Relaxed surfaces of Ru3Si3YNa (P4/nmm)

Miller indices refer to the conventional cell with roughly a = 4.2 Å, c = 16.0 Å. A slab's termination, or an adsorbate's site, needn't be the most stable one. Unless it was free, the lattice is the bulk crystal's, which may come from another functional.

A (001) slab (2 Na, 6 Ru, 6 Si and 2 Y atoms), relaxed in r2SCAN:
16
Lattice="4.1919 0 0 0 4.1919 0 0 0 29.2723" pbc="T T F"
Na 1.048 1.048 7.706
Si 3.144 3.144 8.873
Ru 3.144 1.048 9.911
Ru 1.048 3.144 9.911
Si 1.048 1.048 11.015
Y 3.144 3.144 12.22
Si 1.048 1.048 13.534
Ru 3.144 1.048 14.636
Ru 1.048 3.144 14.636
Si 3.144 3.144 15.739
Y 1.048 1.048 17.053
Si 3.144 3.144 18.257
Ru 3.144 1.048 19.361
Ru 1.048 3.144 19.361
Si 1.048 1.048 20.399
Na 3.144 3.144 21.566

A (100) slab (6 Na, 18 Ru, 18 Si and 6 Y atoms), relaxed in r2SCAN:
48
Lattice="4.1919 0 0 0 15.9579 0 0 0 25.7797" pbc="T T F"
Na 1.048 9.077 7.346
Si 1.048 5.638 7.629
Ru 3.144 0.099 7.749
Ru 3.144 4.635 7.709
Ru 3.144 11.453 7.692
Si 1.048 12.495 7.657
Si 1.048 14.985 7.679
Y 1.048 2.378 7.878
Na 3.144 6.997 9.634
Si 3.144 10.221 9.622
Ru 1.048 11.271 9.684
Y 3.144 13.558 9.736
Ru 1.048 0.025 9.806
Si 3.144 1.133 9.837
Si 3.144 3.633 9.832
Ru 1.048 4.732 9.788
Na 1.048 8.947 11.762
Ru 3.144 11.189 11.783
Si 1.048 12.293 11.807
Y 1.048 2.459 11.903
Ru 3.144 4.784 11.882
Si 1.048 5.811 11.891
Si 1.048 14.818 11.867
Ru 3.144 15.937 11.862
Ru 1.048 0.021 13.918
Si 3.144 1.14 13.913
Si 3.144 10.147 13.889
Ru 1.048 11.174 13.897
Y 3.144 13.499 13.876
Si 3.144 3.665 13.972
Ru 1.048 4.769 13.996
Na 3.144 7.011 14.018
Si 1.048 12.325 15.947
Si 1.048 14.825 15.942
Y 1.048 2.4 16.044
Ru 3.144 11.226 15.992
Ru 3.144 15.932 15.974
Ru 3.144 4.687 16.096
Na 1.048 8.961 16.146
Si 1.048 5.737 16.158
Y 3.144 13.579 17.901
Ru 1.048 15.859 18.031
Si 3.144 0.973 18.101
Si 3.144 3.463 18.123
Ru 1.048 4.505 18.088
Ru 1.048 11.323 18.071
Si 3.144 10.32 18.151
Na 3.144 6.881 18.433

A (212) slab (12 Na, 36 Ru, 36 Si and 12 Y atoms), relaxed in r2SCAN with the first 36 atoms held:
96
Lattice="9.3733 0 0 1.8747 16.3924 0 0 0 26.146" pbc="T T F"
Si 7.03 0.537 11.043
Si 6.093 12.181 11.196
Si 3.281 7.641 11.3
Si 0.469 2.893 11.453
Ru 7.967 6.629 11.538
Si 8.905 14.479 11.619
Ru 5.155 1.822 11.704
Na 6.093 9.052 11.931
Ru 4.218 13.408 11.871
Y 3.281 4.386 12.065
Y 2.343 15.866 12.256
Na 8.905 11.199 12.39
Ru 1.406 6.843 12.45
Ru 7.967 2.037 12.617
Si 6.093 5.773 12.702
Ru 7.03 13.623 12.783
Si 3.281 0.966 12.868
Si 2.343 12.61 13.021
Si 8.905 8.07 13.125
Si 6.093 3.322 13.278
Ru 4.218 7.057 13.363
Si 5.155 14.907 13.444
Ru 1.406 2.251 13.529
Ru 9.842 13.837 13.696
Na 2.343 9.481 13.756
Y 8.905 4.814 13.89
Y 7.967 16.295 14.081
Na 5.155 11.628 14.215
Ru 7.03 7.272 14.275
Ru 4.218 2.465 14.442
Si 2.343 6.202 14.527
Ru 3.281 14.052 14.608
Si 8.905 1.394 14.693
Si 7.967 13.039 14.846
Si 5.155 8.499 14.95
Si 2.343 3.751 15.103
Si 1.214 6.359 7.705
Na 4.282 7.313 7.746
Si 7.934 3.047 8.101
Ru 6.226 4.745 8.203
Na 7.021 10.945 8.243
Si 6.777 14.421 8.198
Ru 2.312 12.965 8.252
Ru 3.557 0.131 8.415
Y 1.581 3.305 8.57
Ru 8.916 5.34 8.819
Y 9.862 15.094 8.788
Ru 6.297 1.455 8.975
Si 1.356 0.168 9.235
Si 4.147 4.692 9.221
Si 9.849 11.989 9.183
Ru 5.131 13.128 9.19
Si 7.043 6.708 9.265
Si 4.214 2.205 9.505
Ru 2.327 6.076 9.686
Ru 8.913 1.565 9.779
Na 9.733 8.51 9.873
Ru 7.945 13.148 9.914
Si 3.224 14.235 9.902
Na 3.296 10.842 10.271
Y 6.939 3.898 10.621
Ru 5.125 6.337 10.581
Y 6.135 15.517 10.72
Ru 2.359 1.594 10.81
Si 9.853 5.292 10.971
Ru 10.76 13.21 10.967
Ru 9.862 7.47 15.179
Si 10.768 15.388 15.175
Ru 7.015 2.694 15.336
Y 5.112 5.163 15.426
Y 2.435 0.39 15.525
Ru 6.123 14.343 15.565
Na 7.952 9.838 15.875
Si 8.024 6.445 16.244
Ru 3.303 7.533 16.232
Na 1.515 12.171 16.273
Ru 0.46 2.723 16.367
Ru 8.921 14.604 16.46
Si 5.159 2.083 16.641
Si 8.017 4.119 16.911
Si 4.204 13.972 16.882
Si 7.101 15.988 16.925
Ru 6.117 7.552 16.956
Si 1.399 8.691 16.963
Ru 3.076 2.833 17.171
Ru 2.332 15.34 17.327
Y 1.386 5.587 17.358
Y 7.793 0.983 17.576
Ru 5.816 4.157 17.731
Si 4.471 6.259 17.948
Ru 8.936 7.715 17.894
Na 4.227 9.735 17.903
Ru 5.022 15.936 17.943
Si 1.439 1.241 18.045
Na 6.966 13.367 18.4
Si 10.034 14.321 18.441

A (203) slab (12 Na, 36 Ru, 36 Si and 12 Y atoms), relaxed in r2SCAN:
96
Lattice="4.1919 0 0 0 34.304 0 0 0 31.2213" pbc="T T F"
Si 1.048 9.897 7.297
Ru 3.144 10.725 7.811
Na 3.144 7.77 8.476
Y 1.048 12.656 8.919
Ru 1.048 9.673 9.617
Si 1.048 26.236 9.61
Ru 3.144 14.685 9.768
Ru 3.144 27.051 10.133
Si 3.144 10.635 10.157
Si 1.048 15.693 10.159
Na 3.144 24.096 10.733
Si 1.048 7.762 11.015
Si 3.144 12.873 11.234
Si 1.048 17.927 11.201
Y 1.048 28.973 11.242
Ru 3.144 8.678 11.458
Ru 1.048 13.892 11.674
Ru 3.144 18.851 11.687
Ru 1.048 25.982 11.929
Ru 3.144 30.997 12.093
Na 1.048 20.997 12.264
Na 3.144 5.765 12.447
Y 1.048 10.785 12.502
Si 3.144 26.94 12.476
Si 1.048 32.006 12.487
Y 3.144 16.075 12.648
Si 1.048 24.046 13.313
Ru 1.048 7.791 13.37
Ru 3.144 13.051 13.547
Si 1.048 34.23 13.538
Ru 1.048 18.142 13.569
Si 3.144 29.181 13.555
Si 3.144 8.803 13.824
Ru 3.144 24.981 13.767
Ru 3.144 0.85 14.014
Si 1.048 14.053 14.039
Si 3.144 19.106 13.958
Ru 1.048 30.199 13.994
Na 1.048 2.968 14.392
Y 1.048 27.095 14.819
Si 1.048 6.013 14.929
Si 3.144 11.101 14.865
Na 3.144 22.062 14.851
Y 3.144 32.391 14.979
Si 1.048 16.344 15.09
Ru 3.144 6.986 15.319
Ru 1.048 12.102 15.355
Ru 3.144 17.354 15.537
Ru 1.048 24.113 15.684
Ru 1.048 0.178 15.902
Ru 3.144 29.365 15.866
Si 3.144 25.123 16.132
Y 1.048 9.076 16.242
Si 3.144 1.15 16.292
Y 3.144 14.373 16.402
Na 1.048 19.405 16.371
Si 1.048 30.367 16.357
Na 3.144 4.195 16.829
Ru 1.048 6.313 17.207
Ru 3.144 11.268 17.227
Si 3.144 27.415 17.182
Si 1.048 22.361 17.263
Si 1.048 32.664 17.398
Ru 1.048 16.487 17.454
Si 3.144 7.238 17.683
Si 1.048 12.287 17.667
Ru 3.144 23.325 17.652
Ru 1.048 28.416 17.675
Si 3.144 17.422 17.908
Ru 3.144 33.677 17.851
Y 1.048 25.392 18.573
Si 3.144 9.462 18.735
Si 1.048 14.527 18.745
Y 3.144 30.682 18.719
Na 1.048 1.399 18.774
Na 3.144 20.471 18.958
Ru 1.048 10.47 19.129
Ru 3.144 15.486 19.292
Ru 1.048 22.617 19.535
Ru 3.144 27.576 19.547
Ru 1.048 32.789 19.763
Y 3.144 12.494 19.979
Si 3.144 23.54 20.021
Si 1.048 28.595 19.987
Si 3.144 33.705 20.207
Na 1.048 17.372 20.489
Ru 1.048 14.416 21.089
Si 3.144 25.775 21.062
Si 1.048 30.832 21.065
Ru 1.048 26.783 21.453
Si 3.144 15.231 21.611
Ru 3.144 31.794 21.605
Y 3.144 28.811 22.303
Na 1.048 33.698 22.745
Ru 1.048 30.742 23.41
Si 3.144 31.57 23.924

A (101) slab (6 Na, 18 Ru, 18 Si and 6 Y atoms), relaxed in r2SCAN:
48
Lattice="4.1919 0 0 0 16.4993 0 0 0 28.3613" pbc="T T F"
Si 1.048 10.2 7.47
Ru 3.144 11.081 7.872
Y 1.048 13.139 8.696
Na 3.144 8.24 8.881
Ru 3.144 15.258 9.249
Si 1.048 16.313 9.496
Ru 1.048 10.273 9.802
Si 1.048 2.175 10.209
Si 3.144 11.3 10.208
Ru 3.144 3.158 10.559
Na 1.048 5.369 10.831
Si 3.144 13.67 10.958
Ru 1.048 14.742 11.249
Si 1.048 8.549 11.442
Ru 3.144 9.539 11.76
Y 3.144 0.548 11.904
Ru 1.048 2.725 12.522
Y 1.048 11.784 12.501
Si 3.144 3.735 12.771
Na 3.144 6.8 13.243
Ru 3.144 14.18 13.219
Si 1.048 15.24 13.566
Ru 1.048 8.951 13.78
Si 3.144 10.015 14.08
Si 1.048 1.159 14.281
Ru 3.144 2.223 14.581
Si 3.144 12.433 14.795
Na 1.048 4.374 15.118
Ru 1.048 13.493 15.142
Si 1.048 7.439 15.59
Ru 3.144 8.449 15.839
Y 3.144 15.89 15.861
Y 1.048 10.627 16.457
Ru 1.048 1.635 16.601
Si 3.144 2.625 16.919
Ru 3.144 12.931 17.113
Si 1.048 14.004 17.404
Na 3.144 5.805 17.531
Ru 1.048 8.016 17.803
Si 3.144 9 18.152
Si 1.048 16.374 18.153
Ru 3.144 0.901 18.56
Si 3.144 11.361 18.865
Ru 1.048 12.416 19.112
Na 1.048 2.934 19.481
Y 3.144 14.535 19.665
Ru 1.048 0.093 20.49
Si 3.144 0.974 20.891

A (102) slab (6 Na, 18 Ru, 18 Si and 6 Y atoms), relaxed in r2SCAN with the first 26 atoms held:
48
Lattice="4.1919 0 0 0 18.0261 0 0 0 29.9326" pbc="T T F"
Si 1.048 16.842 12.01
Ru 1.048 12.665 12.183
Ru 3.144 17.815 12.522
Na 3.144 4.531 12.645
Y 1.048 9.554 12.916
Y 3.144 14.801 13.305
Na 1.048 1.798 13.577
Ru 1.048 6.539 13.7
Ru 3.144 11.69 14.039
Si 3.144 7.513 14.212
Ru 1.048 16.841 14.377
Si 1.048 12.664 14.55
Si 3.144 17.762 14.861
Si 1.048 4.644 15.072
Si 3.144 9.741 15.382
Ru 3.144 5.565 15.556
Si 1.048 14.893 15.721
Ru 1.048 10.715 15.894
Ru 3.144 15.866 16.232
Na 3.144 2.581 16.356
Y 1.048 7.604 16.627
Y 3.144 12.851 17.016
Na 1.048 17.875 17.288
Ru 1.048 4.59 17.411
Ru 3.144 9.74 17.749
Si 3.144 5.563 17.922
Si 1.048 8.826 7.68
Ru 3.144 9.641 8.217
Na 3.144 6.664 8.808
Y 1.048 11.54 9.402
Ru 1.048 8.542 9.993
Ru 3.144 13.62 10.384
Si 3.144 9.49 10.558
Si 1.048 14.607 10.838
Si 1.048 6.603 11.344
Si 3.144 11.686 11.703
Ru 3.144 7.504 11.827
Ru 1.048 14.901 18.105
Si 1.048 10.719 18.23
Si 3.144 15.802 18.589
Si 3.144 7.799 19.094
Si 1.048 12.916 19.375
Ru 1.048 8.785 19.548
Ru 3.144 13.863 19.939
Y 3.144 10.865 20.53
Na 1.048 15.741 21.124
Ru 1.048 12.764 21.716
Si 3.144 13.579 22.253

A (201) slab (10 Na, 30 Ru, 30 Si and 10 Y atoms), relaxed in r2SCAN:
80
Lattice="4.1919 0 0 0 32.1899 0 0 0 25.4319" pbc="T T F"
Na 3.144 9.009 7.254
Si 1.048 26.242 7.583
Ru 3.144 27.162 7.856
Ru 1.048 11.034 7.979
Si 3.144 12.075 8.094
Y 1.048 29.346 8.373
Si 3.144 14.521 8.477
Ru 3.144 31.56 8.617
Si 1.048 0.452 8.726
Ru 1.048 15.578 8.709
Si 1.048 2.905 9.111
Y 3.144 17.784 9.187
Na 3.144 24.33 9.185
Ru 3.144 3.933 9.338
Na 1.048 6.195 9.387
Ru 1.048 20.006 9.363
Si 3.144 21.004 9.42
Si 1.048 9.504 9.693
Ru 3.144 10.535 9.911
Ru 1.048 26.665 9.875
Si 3.144 27.74 10.122
Y 1.048 12.796 10.308
Si 3.144 30.21 10.524
Ru 3.144 15.18 10.73
Ru 1.048 31.312 10.664
Si 1.048 16.265 10.94
Y 3.144 1.514 10.993
Ru 1.048 3.755 11.337
Si 1.048 18.738 11.335
Ru 3.144 19.833 11.446
Si 3.144 4.788 11.462
Na 1.048 22.1 11.556
Na 3.144 7.939 11.681
Si 1.048 25.207 11.739
Ru 3.144 26.219 11.913
Ru 1.048 10.119 11.983
Si 3.144 11.219 12.16
Y 1.048 28.593 12.295
Si 3.144 13.681 12.557
Ru 1.048 14.776 12.737
Ru 3.144 31.053 12.695
Si 1.048 32.148 12.875
Y 3.144 17.236 13.136
Si 1.048 2.419 13.272
Ru 3.144 3.52 13.449
Ru 1.048 19.609 13.519
Si 3.144 20.622 13.692
Na 1.048 5.699 13.75
Na 3.144 23.729 13.876
Si 1.048 8.85 13.97
Ru 1.048 25.995 13.986
Ru 3.144 9.884 14.095
Si 3.144 27.091 14.097
Y 1.048 12.124 14.439
Si 3.144 29.563 14.492
Ru 1.048 30.649 14.702
Ru 3.144 14.517 14.768
Si 1.048 15.619 14.908
Y 3.144 0.842 15.124
Si 1.048 18.088 15.31
Ru 1.048 3.104 15.521
Ru 3.144 19.163 15.557
Si 3.144 4.135 15.738
Na 3.144 7.444 16.045
Si 1.048 24.824 16.012
Ru 1.048 9.706 16.094
Ru 3.144 25.822 16.069
Na 1.048 21.499 16.247
Y 1.048 28.044 16.245
Si 3.144 10.734 16.321
Si 3.144 13.187 16.705
Ru 3.144 30.251 16.722
Ru 1.048 14.269 16.814
Si 1.048 31.307 16.955
Y 3.144 16.483 17.059
Si 1.048 1.563 17.338
Ru 3.144 2.605 17.453
Ru 1.048 18.666 17.576
Si 3.144 19.586 17.849
Na 1.048 4.629 18.178

A (212) slab (12 Na, 36 Ru, 36 Si and 12 Y atoms), relaxed in r2SCAN:
96
Lattice="9.3733 0 0 1.8747 16.3924 0 0 0 26.0586" pbc="T T F"
Na 7.023 10.42 7.582
Ru 8.929 5.659 8.012
Y 9.758 15.028 8.078
Ru 6.283 1.252 8.179
Si 4.078 4.764 8.279
Si 1.233 0.107 8.437
Si 7.144 7.024 8.421
Ru 5.382 13.04 8.357
Si 9.661 11.769 8.524
Si 4.274 2.375 8.702
Ru 2.268 6.051 8.81
Na 9.857 8.53 8.892
Si 3.342 14.123 8.92
Ru 8.806 1.407 9.011
Ru 7.885 13.074 9.104
Na 3.288 10.855 9.215
Y 7.036 3.948 9.322
Ru 5.196 6.356 9.533
Y 6.103 15.493 9.554
Ru 2.36 1.575 9.816
Ru 10.799 13.181 9.98
Si 9.841 5.259 10.06
Si 7.035 0.488 10.215
Si 3.271 7.603 10.182
Si 6.057 12.11 10.302
Si 0.486 2.875 10.518
Ru 7.976 6.616 10.565
Ru 5.155 1.799 10.79
Na 6.079 9.034 10.831
Si 8.898 14.437 10.767
Ru 4.19 13.368 10.966
Y 3.262 4.426 11.178
Na 8.876 11.183 11.437
Y 2.334 15.872 11.412
Ru 1.417 6.876 11.465
Ru 7.976 2.042 11.699
Si 6.078 5.807 11.685
Si 3.264 0.945 11.918
Ru 7.014 13.579 11.878
Si 8.914 8.111 12.104
Si 2.344 12.58 12.113
Si 6.093 3.347 12.311
Ru 4.218 7.111 12.309
Si 5.137 14.862 12.535
Ru 1.41 2.238 12.584
Na 2.365 9.518 12.687
Ru 9.848 13.782 12.801
Y 8.907 4.853 12.934
Y 7.965 16.256 13.125
Ru 7.024 7.327 13.258
Na 5.134 11.591 13.371
Ru 4.214 2.479 13.474
Si 2.362 6.247 13.524
Si 8.905 1.369 13.748
Ru 3.281 13.998 13.75
Si 5.155 8.529 13.946
Si 7.958 12.998 13.955
Si 2.36 3.772 14.141
Ru 9.858 7.53 14.181
Ru 7.022 2.675 14.36
Si 10.794 15.302 14.374
Y 5.165 5.237 14.646
Na 7.996 9.926 14.622
Ru 6.081 14.233 14.594
Y 2.362 0.291 14.88
Ru 3.308 7.741 15.092
Na 1.42 12.075 15.227
Ru 0.469 2.917 15.269
Si 7.974 6.672 15.292
Si 5.138 1.842 15.54
Ru 8.896 14.493 15.494
Si 7.962 4.228 15.843
Si 1.441 8.999 15.756
Si 4.228 13.506 15.877
Si 7.031 15.85 15.999
Ru 6.073 7.928 16.079
Ru 3.264 3.141 16.243
Y 1.396 5.616 16.505
Ru 2.303 14.753 16.525
Y 7.962 0.769 16.737
Na 4.211 10.254 16.844
Ru 6.191 3.31 17.048
Ru 8.987 8.035 16.954
Si 4.157 6.986 17.139
Na 7.015 12.579 17.166
Ru 5.231 15.058 17.248
Si 1.35 2.341 17.356
Si 7.211 9.34 17.535
Si 4.391 4.609 17.622
Si 9.727 14.085 17.638
Ru 2.116 8.069 17.702
Si 3.42 16.345 17.78
Ru 8.714 3.465 17.879
Y 7.114 6.081 17.981
Ru 7.943 15.45 18.046
Na 9.849 10.689 18.477

A (203) slab (12 Na, 36 Ru, 36 Si and 12 Y atoms), relaxed in r2SCAN with the first 44 atoms held:
96
Lattice="4.1919 0 0 0 34.304 0 0 0 29.2713" pbc="T T F"
Ru 3.144 8.537 11.931
Ru 1.048 25.689 11.931
Si 1.048 31.87 12.114
Na 1.048 20.963 12.322
Si 3.144 26.712 12.334
Y 3.144 15.939 12.595
Y 1.048 10.681 12.776
Na 3.144 5.658 13.05
Si 1.048 34.212 13.037
Si 3.144 29.054 13.257
Ru 3.144 0.931 13.44
Ru 1.048 18.083 13.44
Si 1.048 23.953 13.5
Ru 3.144 12.926 13.661
Ru 1.048 30.078 13.661
Si 3.144 19.051 13.821
Ru 1.048 7.769 13.881
Ru 3.144 24.921 13.881
Si 1.048 13.95 14.064
Na 1.048 3.042 14.272
Si 3.144 8.792 14.284
Y 3.144 32.323 14.545
Y 1.048 27.065 14.726
Si 1.048 16.292 14.987
Na 3.144 22.042 15
Si 3.144 11.134 15.207
Ru 1.048 0.163 15.39
Ru 3.144 17.315 15.39
Si 1.048 6.033 15.45
Ru 1.048 12.158 15.611
Ru 3.144 29.31 15.611
Si 3.144 1.131 15.771
Ru 3.144 7.001 15.831
Ru 1.048 24.153 15.831
Si 1.048 30.333 16.014
Na 1.048 19.426 16.222
Si 3.144 25.176 16.234
Y 3.144 14.403 16.495
Y 1.048 9.145 16.676
Na 3.144 4.121 16.95
Si 1.048 32.675 16.937
Si 3.144 27.518 17.157
Ru 1.048 16.546 17.34
Ru 3.144 33.698 17.34
Si 1.048 9.447 7.647
Ru 3.144 10.298 8.108
Ru 1.048 27.404 8.169
Si 3.144 28.377 8.548
Na 3.144 7.457 8.966
Y 1.048 12.302 9.074
Si 3.144 30.688 9.386
Si 1.048 25.604 9.566
Ru 3.144 14.431 9.818
Ru 1.048 31.661 9.809
Ru 1.048 9.373 9.987
Ru 3.144 26.542 10.006
Si 1.048 15.459 10.159
Si 3.144 10.372 10.454
Na 1.048 4.486 10.552
Y 1.048 28.621 10.818
Y 3.144 33.758 10.78
Na 3.144 23.689 10.935
Si 1.048 17.774 11.099
Si 3.144 12.668 11.35
Ru 1.048 1.643 11.479
Si 1.048 7.558 11.519
Ru 3.144 18.729 11.549
Si 3.144 2.601 11.741
Ru 1.048 13.703 11.736
Ru 3.144 30.864 11.731
Ru 3.144 11.381 17.536
Si 1.048 22.483 17.53
Ru 1.048 28.524 17.541
Ru 1.048 6.355 17.722
Si 3.144 17.525 17.753
Ru 3.144 23.441 17.792
Si 1.048 12.415 17.921
Si 3.144 7.31 18.172
Na 1.048 1.395 18.336
Y 1.048 25.63 18.491
Y 3.144 30.767 18.454
Na 3.144 20.598 18.719
Si 1.048 14.712 18.818
Si 3.144 9.625 19.112
Ru 3.144 15.711 19.285
Ru 1.048 32.845 19.265
Ru 1.048 10.652 19.453
Ru 3.144 27.726 19.462
Si 3.144 33.784 19.705
Si 1.048 28.7 19.885
Y 3.144 12.782 20.198
Na 1.048 17.627 20.306
Si 1.048 31.011 20.723
Ru 3.144 31.983 21.102
Ru 1.048 14.786 21.163
Si 3.144 15.636 21.624
